Relaxed structures from a DFT study of an adlayer of CO on N-terminated ε-TaN(10-11)

They can include metastable forms and reference structures, such as a clean host or a free molecule. Learned potentials proposed many of the starting structures, and made any amorphous part.

A slab (C6N48O6Ta48), relaxed in rev-vdW-DF2 with the first 56 atoms held:
108
Lattice="10.7408 0 0 0 10.4199 0 0 0 25" pbc="T T F"
N 3.712 1.023 6
N 9.083 3.628 6
N 3.712 6.233 6
N 9.083 8.838 6
Ta 5.541 0 6.553
Ta 0.17 2.605 6.553
Ta 5.541 5.21 6.553
Ta 0.17 7.815 6.553
Ta 2.224 0 6.961
N 7.594 0.559 6.961
Ta 7.594 2.605 6.961
N 2.224 3.164 6.961
Ta 2.224 5.21 6.961
N 7.594 5.769 6.961
Ta 7.594 7.815 6.961
N 2.224 8.374 6.961
Ta 9.648 0 7.369
Ta 4.277 2.605 7.369
Ta 9.648 5.21 7.369
Ta 4.277 7.815 7.369
N 0.735 1.023 7.922
N 6.106 3.628 7.922
N 0.735 6.233 7.922
N 6.106 8.838 7.922
N 5.292 1.023 8.447
N 10.662 3.628 8.447
N 5.292 6.233 8.447
N 10.662 8.838 8.447
Ta 7.12 0 9
Ta 1.75 2.605 9
Ta 7.12 5.21 9
Ta 1.75 7.815 9
Ta 3.803 0 9.408
N 9.174 0.559 9.408
Ta 9.174 2.605 9.408
N 3.803 3.164 9.408
Ta 3.803 5.21 9.408
N 9.174 5.769 9.408
Ta 9.174 7.815 9.408
N 3.803 8.374 9.408
Ta 0.486 0 9.816
Ta 5.857 2.605 9.816
Ta 0.486 5.21 9.816
Ta 5.857 7.815 9.816
N 2.315 1.023 10.369
N 7.685 3.628 10.369
N 2.315 6.233 10.369
N 7.685 8.838 10.369
N 6.872 1.023 10.894
N 1.501 3.628 10.894
N 6.872 6.233 10.894
N 1.501 8.838 10.894
Ta 8.7 0 11.447
Ta 3.33 2.605 11.447
Ta 8.7 5.21 11.447
Ta 3.33 7.815 11.447
Ta 5.381 5.203 11.849
Ta 0.014 7.803 11.849
N 0.017 0.557 11.865
Ta 0.009 2.599 11.857
N 5.378 3.16 11.856
N 0.008 5.756 11.857
N 5.386 8.365 11.867
Ta 5.383 10.409 11.858
Ta 2.076 0.001 12.283
Ta 7.439 2.603 12.264
Ta 2.076 5.211 12.261
Ta 7.451 7.817 12.276
N 3.906 1.037 12.78
N 9.265 3.629 12.805
N 3.897 6.24 12.804
N 9.278 8.857 12.774
N 8.428 1.007 13.302
N 3.04 3.607 13.305
N 8.411 6.196 13.341
N 3.054 8.799 13.342
Ta 4.93 2.567 13.936
Ta 10.332 5.176 13.938
Ta 4.994 7.8 13.937
Ta 10.329 10.396 13.939
N 1.574 5.781 14.249
Ta 1.496 7.782 14.25
Ta 6.936 0 14.313
N 1.619 0.592 14.313
Ta 1.536 2.609 14.314
N 6.926 3.182 14.252
Ta 6.847 5.184 14.255
N 7.007 8.4 14.306
Ta 9.012 2.574 14.689
Ta 3.637 5.178 14.69
Ta 9.085 7.753 14.663
Ta 3.737 10.35 14.673
N 5.393 0.938 15.13
N 0.021 3.57 15.145
N 5.392 6.147 15.136
N 0.021 8.738 15.116
C 8.842 0.579 15.829
C 3.472 3.186 15.833
C 8.939 6.744 16.547
C 3.593 9.25 16.501
C 8.338 3.19 16.66
C 2.912 5.718 16.655
O 8.928 0.189 16.959
O 3.545 2.775 16.957
O 3.59 8.738 17.541
O 8.925 6.274 17.604
O 7.935 3.421 17.704
O 2.451 5.907 17.685

A slab (C6N48O6Ta48), relaxed in rev-vdW-DF2 with the first 56 atoms held:
108
Lattice="10.7408 0 0 0 10.4199 0 0 0 25" pbc="T T F"
N 3.712 1.023 6
N 9.083 3.628 6
N 3.712 6.233 6
N 9.083 8.838 6
Ta 5.541 0 6.553
Ta 0.17 2.605 6.553
Ta 5.541 5.21 6.553
Ta 0.17 7.815 6.553
Ta 2.224 0 6.961
N 7.594 0.559 6.961
Ta 7.594 2.605 6.961
N 2.224 3.164 6.961
Ta 2.224 5.21 6.961
N 7.594 5.769 6.961
Ta 7.594 7.815 6.961
N 2.224 8.374 6.961
Ta 9.648 0 7.369
Ta 4.277 2.605 7.369
Ta 9.648 5.21 7.369
Ta 4.277 7.815 7.369
N 0.735 1.023 7.922
N 6.106 3.628 7.922
N 0.735 6.233 7.922
N 6.106 8.838 7.922
N 5.292 1.023 8.447
N 10.662 3.628 8.447
N 5.292 6.233 8.447
N 10.662 8.838 8.447
Ta 7.12 0 9
Ta 1.75 2.605 9
Ta 7.12 5.21 9
Ta 1.75 7.815 9
Ta 3.803 0 9.408
N 9.174 0.559 9.408
Ta 9.174 2.605 9.408
N 3.803 3.164 9.408
Ta 3.803 5.21 9.408
N 9.174 5.769 9.408
Ta 9.174 7.815 9.408
N 3.803 8.374 9.408
Ta 0.486 0 9.816
Ta 5.857 2.605 9.816
Ta 0.486 5.21 9.816
Ta 5.857 7.815 9.816
N 2.315 1.023 10.369
N 7.685 3.628 10.369
N 2.315 6.233 10.369
N 7.685 8.838 10.369
N 6.872 1.023 10.894
N 1.501 3.628 10.894
N 6.872 6.233 10.894
N 1.501 8.838 10.894
Ta 8.7 0 11.447
Ta 3.33 2.605 11.447
Ta 8.7 5.21 11.447
Ta 3.33 7.815 11.447
N 0.017 0.554 11.855
Ta 0.008 2.6 11.854
N 5.38 3.154 11.852
Ta 5.384 5.202 11.852
N 0.017 5.764 11.855
Ta 0.009 7.81 11.854
N 5.38 8.366 11.852
Ta 5.384 10.413 11.852
Ta 7.449 2.607 12.273
Ta 2.082 5.206 12.277
Ta 7.449 7.817 12.272
Ta 2.083 10.415 12.277
N 3.905 1.028 12.799
N 9.263 3.645 12.776
N 3.906 6.239 12.798
N 9.264 8.855 12.776
N 8.409 0.986 13.329
N 8.408 6.195 13.329
N 3.053 3.575 13.377
N 3.054 8.784 13.378
Ta 5.001 2.554 13.914
Ta 10.329 5.19 13.914
Ta 5.003 7.762 13.913
Ta 10.329 10.4 13.914
N 1.56 0.584 14.249
Ta 6.868 5.186 14.245
Ta 6.867 10.399 14.245
Ta 1.484 2.588 14.267
N 6.986 3.186 14.299
N 1.559 5.794 14.251
Ta 1.484 7.799 14.269
N 6.987 8.398 14.299
Ta 9.088 2.542 14.666
Ta 3.649 5.199 14.74
Ta 9.088 7.752 14.665
Ta 3.649 10.406 14.744
N 5.424 0.963 15.12
N 10.733 3.563 15.143
N 5.425 6.171 15.12
N 10.732 8.774 15.143
C 4.113 3.753 16.229
C 4.197 8.977 16.22
C 8.874 1.419 16.479
C 8.877 6.624 16.476
C 2.876 0.659 16.611
C 2.907 5.944 16.596
O 4.448 3.189 17.194
O 4.573 8.424 17.174
O 8.821 0.875 17.502
O 8.827 6.079 17.498
O 2.417 0.915 17.634
O 2.46 6.228 17.617

A slab (C6N48O6Ta48), relaxed in rev-vdW-DF2 with the first 56 atoms held:
108
Lattice="10.7408 0 0 0 10.4199 0 0 0 25" pbc="T T F"
N 3.712 1.023 6
N 9.083 3.628 6
N 3.712 6.233 6
N 9.083 8.838 6
Ta 5.541 0 6.553
Ta 0.17 2.605 6.553
Ta 5.541 5.21 6.553
Ta 0.17 7.815 6.553
Ta 2.224 0 6.961
N 7.594 0.559 6.961
Ta 7.594 2.605 6.961
N 2.224 3.164 6.961
Ta 2.224 5.21 6.961
N 7.594 5.769 6.961
Ta 7.594 7.815 6.961
N 2.224 8.374 6.961
Ta 9.648 0 7.369
Ta 4.277 2.605 7.369
Ta 9.648 5.21 7.369
Ta 4.277 7.815 7.369
N 0.735 1.023 7.922
N 6.106 3.628 7.922
N 0.735 6.233 7.922
N 6.106 8.838 7.922
N 5.292 1.023 8.447
N 10.662 3.628 8.447
N 5.292 6.233 8.447
N 10.662 8.838 8.447
Ta 7.12 0 9
Ta 1.75 2.605 9
Ta 7.12 5.21 9
Ta 1.75 7.815 9
Ta 3.803 0 9.408
N 9.174 0.559 9.408
Ta 9.174 2.605 9.408
N 3.803 3.164 9.408
Ta 3.803 5.21 9.408
N 9.174 5.769 9.408
Ta 9.174 7.815 9.408
N 3.803 8.374 9.408
Ta 0.486 0 9.816
Ta 5.857 2.605 9.816
Ta 0.486 5.21 9.816
Ta 5.857 7.815 9.816
N 2.315 1.023 10.369
N 7.685 3.628 10.369
N 2.315 6.233 10.369
N 7.685 8.838 10.369
N 6.872 1.023 10.894
N 1.501 3.628 10.894
N 6.872 6.233 10.894
N 1.501 8.838 10.894
Ta 8.7 0 11.447
Ta 3.33 2.605 11.447
Ta 8.7 5.21 11.447
Ta 3.33 7.815 11.447
N 0.017 0.554 11.855
Ta 0.009 2.6 11.854
N 5.38 3.155 11.852
Ta 5.384 5.202 11.852
N 0.017 5.764 11.855
Ta 0.009 7.81 11.854
N 5.38 8.364 11.852
Ta 5.384 10.412 11.852
Ta 7.449 2.607 12.273
Ta 2.083 5.205 12.276
Ta 7.449 7.816 12.273
Ta 2.083 10.416 12.277
N 3.906 1.029 12.798
N 9.263 3.646 12.776
N 3.905 6.238 12.799
N 9.263 8.855 12.776
N 8.409 0.985 13.329
N 8.409 6.195 13.329
N 3.054 3.574 13.377
N 3.054 8.785 13.376
Ta 5.002 2.552 13.914
Ta 10.329 5.19 13.913
Ta 5.001 7.763 13.914
Ta 10.329 10.4 13.914
Ta 6.867 5.188 14.245
N 1.56 5.794 14.248
Ta 6.867 10.396 14.245
N 1.56 0.585 14.25
Ta 1.485 2.59 14.268
N 6.987 3.187 14.299
Ta 1.485 7.799 14.267
N 6.986 8.396 14.3
Ta 9.09 2.542 14.665
Ta 3.648 5.196 14.744
Ta 9.09 7.751 14.665
Ta 3.649 10.407 14.741
N 5.424 0.96 15.12
N 10.733 3.564 15.143
N 5.423 6.172 15.12
N 10.734 8.774 15.143
C 4.18 3.761 16.219
C 4.121 8.961 16.227
C 8.899 1.407 16.473
C 8.904 6.611 16.47
C 2.895 0.715 16.599
C 2.873 5.874 16.609
O 4.548 3.203 17.175
O 4.46 8.396 17.189
O 8.863 0.857 17.493
O 8.871 6.058 17.489
O 2.441 0.992 17.618
O 2.408 6.132 17.629

A slab (C6N48O6Ta48), relaxed in rev-vdW-DF2 with the first 56 atoms held:
108
Lattice="10.7408 0 0 0 10.4199 0 0 0 25" pbc="T T F"
N 3.712 1.023 6
N 9.083 3.628 6
N 3.712 6.233 6
N 9.083 8.838 6
Ta 5.541 0 6.553
Ta 0.17 2.605 6.553
Ta 5.541 5.21 6.553
Ta 0.17 7.815 6.553
Ta 2.224 0 6.961
N 7.594 0.559 6.961
Ta 7.594 2.605 6.961
N 2.224 3.164 6.961
Ta 2.224 5.21 6.961
N 7.594 5.769 6.961
Ta 7.594 7.815 6.961
N 2.224 8.374 6.961
Ta 9.648 0 7.369
Ta 4.277 2.605 7.369
Ta 9.648 5.21 7.369
Ta 4.277 7.815 7.369
N 0.735 1.023 7.922
N 6.106 3.628 7.922
N 0.735 6.233 7.922
N 6.106 8.838 7.922
N 5.292 1.023 8.447
N 10.662 3.628 8.447
N 5.292 6.233 8.447
N 10.662 8.838 8.447
Ta 7.12 0 9
Ta 1.75 2.605 9
Ta 7.12 5.21 9
Ta 1.75 7.815 9
Ta 3.803 0 9.408
N 9.174 0.559 9.408
Ta 9.174 2.605 9.408
N 3.803 3.164 9.408
Ta 3.803 5.21 9.408
N 9.174 5.769 9.408
Ta 9.174 7.815 9.408
N 3.803 8.374 9.408
Ta 0.486 0 9.816
Ta 5.857 2.605 9.816
Ta 0.486 5.21 9.816
Ta 5.857 7.815 9.816
N 2.315 1.023 10.369
N 7.685 3.628 10.369
N 2.315 6.233 10.369
N 7.685 8.838 10.369
N 6.872 1.023 10.894
N 1.501 3.628 10.894
N 6.872 6.233 10.894
N 1.501 8.838 10.894
Ta 8.7 0 11.447
Ta 3.33 2.605 11.447
Ta 8.7 5.21 11.447
Ta 3.33 7.815 11.447
Ta 5.382 5.198 11.848
Ta 0.014 7.808 11.85
N 0.016 0.563 11.854
Ta 0.007 2.605 11.861
N 5.381 3.155 11.858
N 0.009 5.76 11.858
N 5.385 8.36 11.864
Ta 5.383 10.408 11.856
Ta 2.077 -0.001 12.276
Ta 7.444 2.598 12.277
Ta 2.075 5.215 12.26
Ta 7.452 7.815 12.274
N 3.9 1.036 12.776
N 9.268 3.64 12.806
N 3.899 6.236 12.8
N 9.277 8.859 12.773
N 3.043 3.611 13.3
N 8.402 6.188 13.345
N 3.057 8.797 13.342
N 8.425 0.981 13.352
Ta 4.919 2.565 13.936
Ta 10.339 5.188 13.937
Ta 4.99 7.787 13.936
Ta 10.369 10.399 13.907
N 1.577 5.796 14.242
N 1.624 0.59 14.311
Ta 1.548 2.617 14.313
N 6.914 3.171 14.256
Ta 6.845 5.173 14.256
Ta 1.495 7.795 14.257
N 6.997 8.4 14.296
Ta 6.871 10.401 14.272
Ta 9.032 2.585 14.722
Ta 3.636 5.183 14.686
Ta 9.091 7.768 14.658
Ta 3.713 10.346 14.669
N 5.376 0.931 15.127
N 0.048 3.598 15.143
N 5.396 6.143 15.136
N 0.007 8.761 15.121
C 3.465 3.178 15.822
C 9.111 1.002 16.173
C 3.546 9.277 16.512
C 8.392 3.451 16.581
C 8.884 6.93 16.621
C 2.914 5.727 16.653
O 3.547 2.788 16.954
O 9.236 0.385 17.16
O 8.028 3.761 17.625
O 3.528 8.781 17.559
O 2.459 5.921 17.684
O 8.826 6.564 17.714

A slab (C8N48O8Ta48), relaxed in rev-vdW-DF2 with the first 56 atoms held:
112
Lattice="10.7408 0 0 0 10.4199 0 0 0 25" pbc="T T F"
N 3.712 1.023 6
N 9.083 3.628 6
N 3.712 6.233 6
N 9.083 8.838 6
Ta 5.541 0 6.553
Ta 0.17 2.605 6.553
Ta 5.541 5.21 6.553
Ta 0.17 7.815 6.553
Ta 2.224 0 6.961
N 7.594 0.559 6.961
Ta 7.594 2.605 6.961
N 2.224 3.164 6.961
Ta 2.224 5.21 6.961
N 7.594 5.769 6.961
Ta 7.594 7.815 6.961
N 2.224 8.374 6.961
Ta 9.648 0 7.369
Ta 4.277 2.605 7.369
Ta 9.648 5.21 7.369
Ta 4.277 7.815 7.369
N 0.735 1.023 7.922
N 6.106 3.628 7.922
N 0.735 6.233 7.922
N 6.106 8.838 7.922
N 5.292 1.023 8.447
N 10.662 3.628 8.447
N 5.292 6.233 8.447
N 10.662 8.838 8.447
Ta 7.12 0 9
Ta 1.75 2.605 9
Ta 7.12 5.21 9
Ta 1.75 7.815 9
Ta 3.803 0 9.408
N 9.174 0.559 9.408
Ta 9.174 2.605 9.408
N 3.803 3.164 9.408
Ta 3.803 5.21 9.408
N 9.174 5.769 9.408
Ta 9.174 7.815 9.408
N 3.803 8.374 9.408
Ta 0.486 0 9.816
Ta 5.857 2.605 9.816
Ta 0.486 5.21 9.816
Ta 5.857 7.815 9.816
N 2.315 1.023 10.369
N 7.685 3.628 10.369
N 2.315 6.233 10.369
N 7.685 8.838 10.369
N 6.872 1.023 10.894
N 1.501 3.628 10.894
N 6.872 6.233 10.894
N 1.501 8.838 10.894
Ta 8.7 0 11.447
Ta 3.33 2.605 11.447
Ta 8.7 5.21 11.447
Ta 3.33 7.815 11.447
N 0.014 0.551 11.849
N 5.384 3.156 11.849
N 0.014 5.762 11.849
N 5.384 8.366 11.849
Ta 0.013 2.599 11.852
Ta 5.383 5.204 11.852
Ta 0.013 7.809 11.852
Ta 5.383 10.414 11.851
Ta 7.452 2.602 12.274
Ta 2.081 5.207 12.274
Ta 7.452 7.812 12.274
Ta 2.081 10.417 12.274
N 3.901 1.028 12.794
N 9.271 3.633 12.795
N 3.901 6.238 12.795
N 9.271 8.843 12.795
N 8.425 0.977 13.367
N 3.054 3.582 13.367
N 8.425 6.188 13.367
N 3.054 8.793 13.367
Ta 4.978 2.554 13.902
Ta 10.348 5.16 13.903
Ta 4.978 7.764 13.902
Ta 10.349 10.369 13.903
N 1.562 0.579 14.249
N 6.932 3.183 14.248
N 1.562 5.788 14.25
N 6.931 8.393 14.248
Ta 1.5 2.589 14.256
Ta 6.87 5.193 14.255
Ta 1.5 7.798 14.256
Ta 6.87 10.403 14.255
Ta 9.026 2.602 14.742
Ta 3.656 5.206 14.742
Ta 9.025 7.812 14.743
Ta 3.656 10.416 14.742
N 5.425 0.976 15.124
N 0.054 3.582 15.125
N 5.425 6.186 15.124
N 0.054 8.791 15.125
C 9.525 1.186 16.246
C 4.165 3.788 16.24
C 9.52 6.4 16.25
C 4.159 9.001 16.245
C 2.911 0.739 16.597
C 8.276 3.345 16.595
C 2.913 5.941 16.6
C 8.271 8.56 16.592
O 9.874 0.625 17.206
O 4.52 3.226 17.197
O 9.868 5.84 17.211
O 4.511 8.439 17.203
O 2.471 1.022 17.621
O 7.832 3.628 17.618
O 2.474 6.221 17.626
O 7.822 8.845 17.612

A slab (C8N48O8Ta48), relaxed in rev-vdW-DF2 with the first 56 atoms held:
112
Lattice="10.7408 0 0 0 10.4199 0 0 0 25" pbc="T T F"
N 3.712 1.023 6
N 9.083 3.628 6
N 3.712 6.233 6
N 9.083 8.838 6
Ta 5.541 0 6.553
Ta 0.17 2.605 6.553
Ta 5.541 5.21 6.553
Ta 0.17 7.815 6.553
Ta 2.224 0 6.961
N 7.594 0.559 6.961
Ta 7.594 2.605 6.961
N 2.224 3.164 6.961
Ta 2.224 5.21 6.961
N 7.594 5.769 6.961
Ta 7.594 7.815 6.961
N 2.224 8.374 6.961
Ta 9.648 0 7.369
Ta 4.277 2.605 7.369
Ta 9.648 5.21 7.369
Ta 4.277 7.815 7.369
N 0.735 1.023 7.922
N 6.106 3.628 7.922
N 0.735 6.233 7.922
N 6.106 8.838 7.922
N 5.292 1.023 8.447
N 10.662 3.628 8.447
N 5.292 6.233 8.447
N 10.662 8.838 8.447
Ta 7.12 0 9
Ta 1.75 2.605 9
Ta 7.12 5.21 9
Ta 1.75 7.815 9
Ta 3.803 0 9.408
N 9.174 0.559 9.408
Ta 9.174 2.605 9.408
N 3.803 3.164 9.408
Ta 3.803 5.21 9.408
N 9.174 5.769 9.408
Ta 9.174 7.815 9.408
N 3.803 8.374 9.408
Ta 0.486 0 9.816
Ta 5.857 2.605 9.816
Ta 0.486 5.21 9.816
Ta 5.857 7.815 9.816
N 2.315 1.023 10.369
N 7.685 3.628 10.369
N 2.315 6.233 10.369
N 7.685 8.838 10.369
N 6.872 1.023 10.894
N 1.501 3.628 10.894
N 6.872 6.233 10.894
N 1.501 8.838 10.894
Ta 8.7 0 11.447
Ta 3.33 2.605 11.447
Ta 8.7 5.21 11.447
Ta 3.33 7.815 11.447
N 0.008 5.764 11.844
Ta 0.013 7.812 11.849
N 0.014 0.556 11.86
Ta 0.016 2.602 11.854
N 5.386 3.165 11.857
Ta 5.379 5.209 11.853
N 5.386 8.363 11.86
Ta 5.381 10.413 11.852
Ta 2.077 0.011 12.273
Ta 7.455 2.589 12.274
Ta 2.076 5.218 12.261
Ta 7.448 7.814 12.278
N 3.901 1.045 12.774
N 9.28 3.626 12.796
N 3.896 6.244 12.816
N 9.276 8.844 12.804
N 3.057 3.62 13.298
N 3.04 8.813 13.326
N 8.436 0.973 13.376
N 8.428 6.182 13.374
Ta 4.926 2.578 13.93
Ta 10.346 5.149 13.905
Ta 4.939 7.832 13.914
Ta 10.381 10.377 13.916
N 6.936 3.179 14.246
Ta 1.498 7.792 14.244
N 1.629 0.594 14.305
Ta 1.568 2.623 14.307
Ta 6.908 5.161 14.274
N 1.561 5.787 14.251
N 6.927 8.393 14.255
Ta 6.867 10.405 14.266
Ta 9.039 2.6 14.743
Ta 3.59 5.18 14.698
Ta 9.005 7.82 14.75
Ta 3.716 10.36 14.665
N 5.382 0.943 15.122
N 0.063 3.608 15.131
N 0.051 8.769 15.121
N 5.335 6.25 15.278
C 3.442 3.213 15.834
C 9.725 1.219 16.206
C 6.346 6.103 16.22
C 9.518 6.446 16.313
C 3.524 9.306 16.517
C 8.289 3.234 16.642
C 8.339 8.749 16.564
C 2.899 5.705 16.677
O 3.5 2.783 16.953
O 10.177 0.691 17.141
O 9.816 5.879 17.276
O 6.404 6.287 17.404
O 3.483 8.807 17.561
O 7.96 9.116 17.584
O 7.878 3.451 17.692
O 2.458 5.894 17.715

A slab (C8N48O8Ta48), relaxed in rev-vdW-DF2 with the first 56 atoms held:
112
Lattice="10.7408 0 0 0 10.4199 0 0 0 25" pbc="T T F"
N 3.712 1.023 6
N 9.083 3.628 6
N 3.712 6.233 6
N 9.083 8.838 6
Ta 5.541 0 6.553
Ta 0.17 2.605 6.553
Ta 5.541 5.21 6.553
Ta 0.17 7.815 6.553
Ta 2.224 0 6.961
N 7.594 0.559 6.961
Ta 7.594 2.605 6.961
N 2.224 3.164 6.961
Ta 2.224 5.21 6.961
N 7.594 5.769 6.961
Ta 7.594 7.815 6.961
N 2.224 8.374 6.961
Ta 9.648 0 7.369
Ta 4.277 2.605 7.369
Ta 9.648 5.21 7.369
Ta 4.277 7.815 7.369
N 0.735 1.023 7.922
N 6.106 3.628 7.922
N 0.735 6.233 7.922
N 6.106 8.838 7.922
N 5.292 1.023 8.447
N 10.662 3.628 8.447
N 5.292 6.233 8.447
N 10.662 8.838 8.447
Ta 7.12 0 9
Ta 1.75 2.605 9
Ta 7.12 5.21 9
Ta 1.75 7.815 9
Ta 3.803 0 9.408
N 9.174 0.559 9.408
Ta 9.174 2.605 9.408
N 3.803 3.164 9.408
Ta 3.803 5.21 9.408
N 9.174 5.769 9.408
Ta 9.174 7.815 9.408
N 3.803 8.374 9.408
Ta 0.486 0 9.816
Ta 5.857 2.605 9.816
Ta 0.486 5.21 9.816
Ta 5.857 7.815 9.816
N 2.315 1.023 10.369
N 7.685 3.628 10.369
N 2.315 6.233 10.369
N 7.685 8.838 10.369
N 6.872 1.023 10.894
N 1.501 3.628 10.894
N 6.872 6.233 10.894
N 1.501 8.838 10.894
Ta 8.7 0 11.447
Ta 3.33 2.605 11.447
Ta 8.7 5.21 11.447
Ta 3.33 7.815 11.447
Ta 0.002 2.604 11.841
N 5.386 3.162 11.848
N 0.011 5.765 11.84
Ta 0.012 7.812 11.847
Ta 5.387 10.406 11.849
N 0.014 0.559 11.853
Ta 5.376 5.207 11.851
N 5.386 8.356 11.857
Ta 2.081 0.005 12.266
Ta 7.445 2.597 12.28
Ta 2.077 5.2 12.275
Ta 7.455 7.811 12.272
N 3.904 1.032 12.761
N 9.272 3.629 12.793
N 3.892 6.237 12.804
N 9.277 8.849 12.797
N 3.049 8.793 13.329
N 8.433 0.976 13.383
N 3.048 3.579 13.364
N 8.424 6.187 13.376
Ta 4.95 2.551 13.901
Ta 10.35 5.152 13.898
Ta 4.969 7.785 13.923
Ta 10.391 10.379 13.909
N 1.56 5.797 14.245
Ta 1.497 7.799 14.237
N 6.937 8.39 14.241
N 1.64 0.52 14.283
N 6.913 3.185 14.251
Ta 6.856 5.199 14.253
Ta 6.867 10.392 14.261
Ta 1.562 2.576 14.405
Ta 3.651 5.187 14.746
Ta 9.022 7.825 14.737
Ta 3.711 10.364 14.655
Ta 9.018 2.62 14.755
N 5.377 0.936 15.118
N 0.013 3.622 15.134
N 5.422 6.199 15.134
N 0.055 8.781 15.124
C 4.306 3.804 16.216
C 9.482 1.219 16.288
C 9.568 6.445 16.265
C 1.904 2.186 16.502
C 8.284 3.442 16.586
C 2.932 5.871 16.633
C 8.232 8.571 16.571
C 3.507 9.436 16.576
O 4.742 3.27 17.158
O 9.942 5.918 17.231
O 9.791 0.646 17.252
O 2.029 2.029 17.634
O 7.881 3.764 17.614
O 7.752 8.844 17.582
O 3.455 9.007 17.648
O 2.535 6.13 17.68

A slab (C8N48O8Ta48), relaxed in rev-vdW-DF2 with the first 56 atoms held:
112
Lattice="10.7408 0 0 0 10.4199 0 0 0 25" pbc="T T F"
N 3.712 1.023 6
N 9.083 3.628 6
N 3.712 6.233 6
N 9.083 8.838 6
Ta 5.541 0 6.553
Ta 0.17 2.605 6.553
Ta 5.541 5.21 6.553
Ta 0.17 7.815 6.553
Ta 2.224 0 6.961
N 7.594 0.559 6.961
Ta 7.594 2.605 6.961
N 2.224 3.164 6.961
Ta 2.224 5.21 6.961
N 7.594 5.769 6.961
Ta 7.594 7.815 6.961
N 2.224 8.374 6.961
Ta 9.648 0 7.369
Ta 4.277 2.605 7.369
Ta 9.648 5.21 7.369
Ta 4.277 7.815 7.369
N 0.735 1.023 7.922
N 6.106 3.628 7.922
N 0.735 6.233 7.922
N 6.106 8.838 7.922
N 5.292 1.023 8.447
N 10.662 3.628 8.447
N 5.292 6.233 8.447
N 10.662 8.838 8.447
Ta 7.12 0 9
Ta 1.75 2.605 9
Ta 7.12 5.21 9
Ta 1.75 7.815 9
Ta 3.803 0 9.408
N 9.174 0.559 9.408
Ta 9.174 2.605 9.408
N 3.803 3.164 9.408
Ta 3.803 5.21 9.408
N 9.174 5.769 9.408
Ta 9.174 7.815 9.408
N 3.803 8.374 9.408
Ta 0.486 0 9.816
Ta 5.857 2.605 9.816
Ta 0.486 5.21 9.816
Ta 5.857 7.815 9.816
N 2.315 1.023 10.369
N 7.685 3.628 10.369
N 2.315 6.233 10.369
N 7.685 8.838 10.369
N 6.872 1.023 10.894
N 1.501 3.628 10.894
N 6.872 6.233 10.894
N 1.501 8.838 10.894
Ta 8.7 0 11.447
Ta 3.33 2.605 11.447
Ta 8.7 5.21 11.447
Ta 3.33 7.815 11.447
N 0.016 0.562 11.847
N 5.389 3.167 11.841
N 0.011 5.758 11.85
Ta 0.012 7.807 11.85
Ta 5.39 10.41 11.85
Ta 0.012 2.606 11.856
Ta 5.376 5.211 11.855
N 5.385 8.361 11.863
Ta 7.454 2.603 12.277
Ta 2.075 5.206 12.274
Ta 7.452 7.822 12.274
Ta 2.087 10.416 12.264
N 3.91 1.034 12.761
N 9.273 3.638 12.818
N 3.891 6.242 12.805
N 9.28 8.855 12.794
N 3.042 8.796 13.343
N 8.432 0.976 13.364
N 3.061 3.591 13.357
N 8.42 6.196 13.357
Ta 4.962 2.561 13.89
Ta 10.325 5.201 13.895
Ta 4.971 7.795 13.931
Ta 10.378 10.382 13.908
N 6.917 3.187 14.25
Ta 1.494 7.796 14.242
N 1.631 0.587 14.271
Ta 1.555 2.57 14.274
Ta 6.858 5.197 14.251
N 1.554 5.785 14.26
N 6.937 8.4 14.25
Ta 6.88 10.407 14.284
Ta 3.642 5.214 14.747
Ta 9.024 7.816 14.722
Ta 3.725 10.393 14.659
Ta 8.978 2.578 14.766
N 5.381 0.965 15.127
N 5.411 6.191 15.14
N 0.063 8.783 15.116
N 10.735 3.676 15.267
C 9.595 1.153 16.193
C 1.006 3.508 16.219
C 9.258 6.329 16.232
C 4.079 3.793 16.297
C 8.144 3.059 16.647
C 3.04 6.172 16.573
C 8.293 8.637 16.561
C 3.388 9.664 16.654
O 9.989 0.582 17.136
O 9.478 5.748 17.219
O 4.334 3.193 17.253
O 1.045 3.657 17.407
O 2.731 6.543 17.613
O 7.813 8.926 17.565
O 7.651 3.245 17.67
O 3.248 9.368 17.758
